Relaxed crystal structures

Ca2SiO4 (I4/mmm), relaxed in HSE06:
{"group": "I4/mmm", "cell": {"a": 3.566, "c": 11.628}, "sites": [["Ca", "4e", 0, 0, 0.3541], ["Si", "2a", 0, 0, 0], ["O", "4c", 0, 0.5, 0], ["O", "4e", 0, 0, 0.155]]}

Be2SiO4 (I-4), relaxed in HSE06:
{"group": "I-4", "cell": {"a": 3.937, "c": 7.69}, "sites": [["Si", "2a", 0, 0, 0], ["Be", "2c", 0, 0.5, 0.25], ["Be", "2b", 0, 0, 0.5], ["O", "8g", 0.2219, 0.2718, 0.1149]]}

SiB2O5 (C2), relaxed in HSE06:
{"group": "C2", "cell": {"a": 5.982, "b": 7.212, "c": 6.466, "beta": 123}, "sites": [["Si", "2b", 0, 0.1886, 0.5], ["B", "4c", 0.1462, -0.0295, 0.2293], ["O", "2a", 0, 0.0461, 0], ["O", "4c", 0.1621, 1.0562, 0.4244], ["O", "4c", 0.2874, 0.8125, 0.2656]]}

BeSiB2O6 (P1), relaxed in HSE06:
{"group": "P1", "cell": {"a": 4.761, "b": 4.968, "c": 4.367, "alpha": 91.51, "beta": 87.09, "gamma": 63.78}, "sites": [["Si", "1a", 0.01, 0.33, 0.27], ["Be", "1a", 0.676, 0.9722, 0.289], ["B", "1a", 0.9847, 0.6771, 0.7667], ["B", "1a", 0.3794, -0.0839, 0.8129], ["O", "1a", 0.101, 0.3856, 0.6096], ["O", "1a", 0.6606, 0.8689, 0.6472], ["O", "1a", 0.932, 0.6497, 0.0985], ["O", "1a", 0.342, 0.0463, 0.1134], ["O", "1a", 0.7351, 0.2436, 0.2434], ["O", "1a", 0.1893, 0.8124, 0.7027]]}
